Relaxed structures: R-3m PtCoO2(0001) on Fm-3m ThN(111)

7 cells of PtCoO2(0001) on 4 of ThN(111), with [5-4-10] along [10-1]; the film is strained by −2.0% and −2.0% in the plane and +0.9% along its normal. The learned potential PET-MAD placed the film on the substrate, for up to three pairs of terminations. DFT then relaxed up to 6 Å on each side of the interface, with the rest of the substrate held and the rest of the film rigid, and the same atoms of each slab alone.

The interface (14 Co, 16 N, 28 O, 14 Pt and 16 Th atoms), relaxed in r2SCAN+rVV10:
88
Lattice="7.298 0 0 -3.649 6.3202 0 0 0 35.84" pbc="T T F"
N 1.819 1.055 6.823
N 5.468 1.055 6.823
N -0.005 4.215 6.823
N 3.644 4.215 6.823
Th 3.646 0.002 7.588
Th 7.295 0.002 7.588
Th 1.822 3.162 7.588
Th 5.471 3.162 7.588
N 0 2.108 9.456
N 3.648 2.108 9.456
N -1.825 5.268 9.456
N 1.824 5.268 9.456
Th 1.822 1.054 10.705
Th 5.471 1.054 10.705
Th -0.002 4.214 10.705
Th 3.647 4.214 10.705
N 3.644 0.004 12.138
N 1.828 3.158 12.141
N 5.468 3.162 12.138
N 7.297 0 12.157
Th 0.002 2.112 13.7
Th 3.652 2.106 13.721
Th -1.819 5.262 13.703
Th 1.818 5.262 13.701
N 1.791 1.026 15.152
N 5.516 1.033 15.153
N 0.001 4.212 15.21
N 3.649 4.255 15.153
Th -3.646 6.317 16.649
Th 3.659 0.018 16.686
Th 1.841 3.143 16.688
Th 5.459 3.153 16.688
Pt 2.402 1.192 18.931
Pt 5.07 1.472 18.932
Pt 0.163 2.665 18.925
Pt 3.496 3.647 18.933
Pt -1.399 4.841 18.922
Pt 1.261 5.112 18.918
Pt -3.642 6.314 19.257
O 2.611 0.905 21.243
O 5.221 1.787 21.243
O 0.516 2.699 21.247
O 3.153 3.607 21.242
O -1.542 4.524 21.248
O 1.066 5.394 21.247
O -3.635 6.314 21.366
Co 4.183 0.592 22.218
Co 2.097 2.402 22.218
Co 4.707 3.304 22.218
Co 0.014 4.206 22.227
Co -0.518 1.51 22.255
Co 2.613 5.095 22.254
Co -2.056 6.014 22.255
O 5.736 0.291 23.241
O 1.06 1.208 23.241
O 3.662 2.099 23.223
O -1.036 3.014 23.234
O 1.571 3.893 23.234
O 4.192 4.799 23.241
O -0.494 5.711 23.234
Pt 5.749 0.296 25.238
Pt 1.057 1.199 25.238
Pt 3.664 2.102 25.238
Pt -1.028 3.005 25.238
Pt 1.579 3.908 25.238
Pt 4.185 4.81 25.238
Pt -0.506 5.713 25.238
O 5.752 0.301 27.206
O 1.061 1.204 27.206
O 3.667 2.107 27.206
O -1.024 3.01 27.206
O 1.582 3.913 27.206
O 4.188 4.816 27.206
O -0.503 5.719 27.206
Co 0.018 0 28.232
Co 2.625 0.903 28.232
Co 5.231 1.806 28.232
Co 0.539 2.709 28.232
Co 3.146 3.612 28.232
Co -1.546 4.515 28.232
Co 1.061 5.418 28.232
O 4.189 0.603 29.127
O -0.503 1.506 29.127
O 2.104 2.409 29.127
O 4.71 3.312 29.127
O 0.018 4.215 29.127
O 2.625 5.118 29.127
O -2.067 6.021 29.127

The strained slab of R-3m PtCoO2(0001) alone (14 Co, 28 O and 14 Pt atoms), relaxed in r2SCAN+rVV10:
56
Lattice="7.298 0 0 -3.649 6.3202 0 0 0 23.04" pbc="T T F"
Pt 2.622 0.897 6.553
Pt 5.229 1.8 6.552
Pt 0.537 2.702 6.552
Pt 3.143 3.605 6.552
Pt -1.548 4.508 6.552
Pt 1.058 5.411 6.552
Pt -3.633 6.314 6.553
O 2.622 0.89 8.633
O 5.228 1.793 8.633
O 0.537 2.696 8.633
O 3.143 3.599 8.633
O -1.548 4.502 8.633
O 1.058 5.405 8.633
O -3.634 6.308 8.633
Co 4.186 0.589 9.619
Co -0.506 1.492 9.619
Co 2.1 2.395 9.619
Co 4.707 3.298 9.619
Co 0.015 4.201 9.619
Co 2.622 5.104 9.619
Co -2.07 6.006 9.619
O 5.75 0.288 10.617
O 1.058 1.191 10.617
O 3.664 2.094 10.617
O -1.027 2.997 10.617
O 1.579 3.9 10.617
O 4.186 4.802 10.617
O -0.506 5.705 10.617
Pt 5.751 0.29 12.626
Pt 1.059 1.193 12.626
Pt 3.666 2.096 12.626
Pt -1.026 2.999 12.626
Pt 1.581 3.902 12.626
Pt 4.187 4.805 12.626
Pt -0.505 5.707 12.626
O 5.754 0.296 14.594
O 1.062 1.198 14.594
O 3.669 2.101 14.594
O -1.023 3.004 14.594
O 1.584 3.907 14.594
O 4.19 4.81 14.594
O -0.501 5.713 14.594
Co 2.627 0.897 15.621
Co 5.233 1.8 15.621
Co 0.541 2.703 15.621
Co 3.148 3.606 15.621
Co -1.544 4.509 15.621
Co 1.063 5.412 15.621
Co -3.629 6.315 15.621
O 4.191 0.598 16.516
O -0.501 1.5 16.516
O 2.106 2.403 16.516
O 4.712 3.306 16.516
O 0.02 4.209 16.516
O 2.627 5.112 16.516
O -2.065 6.015 16.516

The interface (14 Co, 16 N, 28 O, 14 Pt and 16 Th atoms), relaxed in r2SCAN+rVV10:
88
Lattice="7.298 0 0 -3.649 6.3202 0 0 0 35.84" pbc="T T F"
N 1.819 1.055 6.965
N 5.468 1.055 6.965
N -0.005 4.215 6.965
N 3.644 4.215 6.965
Th 3.646 0.002 7.729
Th 7.295 0.002 7.729
Th 1.822 3.162 7.729
Th 5.471 3.162 7.729
N 0 2.108 9.598
N 3.648 2.108 9.598
N -1.825 5.268 9.598
N 1.824 5.268 9.598
Th 1.822 1.054 10.846
Th 5.471 1.054 10.846
Th -0.002 4.214 10.846
Th 3.647 4.214 10.846
N 3.656 0.017 12.282
N 7.294 0 12.288
N 5.461 3.147 12.282
N 1.83 3.155 12.272
Th -0.002 2.113 13.839
Th 3.645 2.108 13.793
Th -1.816 5.268 13.832
Th 1.824 5.254 13.838
N -0.002 4.218 15.329
N 1.842 1.027 15.359
N 5.482 1.082 15.358
N 3.614 4.207 15.36
Th 1.768 3.096 16.75
Th -1.851 3.234 16.75
Th 0.082 6.303 16.752
Th -3.647 6.317 16.873
O 3.648 2.106 17.381
O 5.698 0.308 18.688
O 1.085 1.223 18.688
O 4.186 4.763 18.687
O -1.022 2.997 18.85
O 1.568 3.914 18.855
O -0.521 5.697 18.853
Co -0.511 1.496 19.839
Co 2.612 5.108 19.84
Co -2.077 6.007 19.84
Co 4.156 0.669 19.896
Co 2.171 2.378 19.896
Co 4.643 3.243 19.895
Co 0.008 4.203 19.891
O 2.616 0.89 20.846
O 5.222 1.799 20.845
O 0.514 2.682 20.837
O 3.132 3.602 20.845
O -1.562 4.526 20.837
O 1.072 5.402 20.838
O -3.641 6.311 20.803
Pt 2.614 0.891 22.846
Pt 5.222 1.797 22.846
Pt 0.52 2.694 22.838
Pt 3.134 3.603 22.846
Pt -1.556 4.515 22.838
Pt 1.059 5.403 22.839
Pt -3.641 6.311 22.83
O 2.613 0.894 24.829
O 5.22 1.797 24.829
O 0.528 2.7 24.829
O 3.135 3.603 24.829
O -1.557 4.506 24.829
O 1.05 5.409 24.829
O -3.642 6.311 24.829
Co 5.741 0.292 25.822
Co 1.05 1.195 25.822
Co 3.656 2.098 25.822
Co -1.035 3.001 25.822
Co 1.571 3.904 25.822
Co 4.177 4.807 25.822
Co -0.514 5.709 25.822
O 4.176 0.594 26.78
O -0.515 1.497 26.78
O 2.091 2.4 26.78
O 4.698 3.303 26.78
O 0.006 4.205 26.78
O 2.613 5.108 26.78
O -2.079 6.011 26.78
Pt 4.154 0.612 28.935
Pt -0.538 1.514 28.935
Pt 2.069 2.417 28.935
Pt 4.675 3.32 28.935
Pt -0.016 4.223 28.935
Pt 2.59 5.126 28.935
Pt -2.102 6.029 28.935

The strained slab of R-3m PtCoO2(0001) alone (14 Co, 28 O and 14 Pt atoms), relaxed in r2SCAN+rVV10:
56
Lattice="7.298 0 0 -3.649 6.3202 0 0 0 23.04" pbc="T T F"
O 5.742 0.289 6.48
O 1.05 1.192 6.48
O 3.657 2.095 6.48
O -1.035 2.998 6.48
O 1.572 3.901 6.48
O 4.178 4.804 6.48
O -0.513 5.707 6.48
Co 4.178 0.59 7.388
Co -0.513 1.493 7.388
Co 2.093 2.396 7.388
Co 4.699 3.299 7.388
Co 0.008 4.202 7.388
Co 2.614 5.105 7.388
Co -2.077 6.008 7.388
O 2.614 0.891 8.421
O 5.221 1.794 8.421
O 0.529 2.697 8.421
O 3.135 3.6 8.421
O -1.556 4.503 8.421
O 1.05 5.406 8.421
O -3.641 6.309 8.421
Pt 2.613 0.891 10.405
Pt 5.22 1.794 10.405
Pt 0.528 2.697 10.405
Pt 3.135 3.6 10.405
Pt -1.557 4.503 10.405
Pt 1.049 5.406 10.405
Pt -3.642 6.309 10.405
O 2.612 0.891 12.413
O 5.219 1.794 12.413
O 0.527 2.696 12.413
O 3.134 3.599 12.413
O -1.558 4.502 12.413
O 1.048 5.405 12.413
O 3.655 6.308 12.413
Co 5.74 0.289 13.406
Co 1.048 1.192 13.406
Co 3.655 2.095 13.406
Co -1.037 2.997 13.406
Co 1.57 3.9 13.406
Co 4.176 4.803 13.406
Co -0.515 5.706 13.406
O 4.175 0.59 14.363
O -0.516 1.493 14.363
O 2.09 2.396 14.363
O 4.697 3.299 14.363
O 0.005 4.202 14.363
O 2.611 5.105 14.363
O -2.08 6.008 14.363
Pt 4.153 0.608 16.519
Pt -0.539 1.511 16.519
Pt 2.067 2.414 16.519
Pt 4.674 3.317 16.519
Pt -0.018 4.22 16.519
Pt 2.589 5.123 16.519
Pt -2.103 6.026 16.519
